Relaxed crystal structures

Y6CoBi2 (P-62m), relaxed in LDA:
{"group": "P-62m", "cell": {"a": 8.193, "c": 3.99}, "sites": [["Y", "3f", 0.3965, 0, 0], ["Y", "3g", 0.768, 0, 0.5], ["Co", "1a", 0, 0, 0], ["Bi", "2d", "1/3", "2/3", 0.5]]}

Sc3Zr3CoBi2 (P-62m), relaxed in LDA:
{"group": "P-62m", "cell": {"a": 7.79, "c": 3.6}, "sites": [["Sc", "3f", 0.3896, 0, 0], ["Zr", "3g", 0.7662, 0, 0.5], ["Co", "1a", 0, 0, 0], ["Bi", "2d", "1/3", "2/3", 0.5]]}
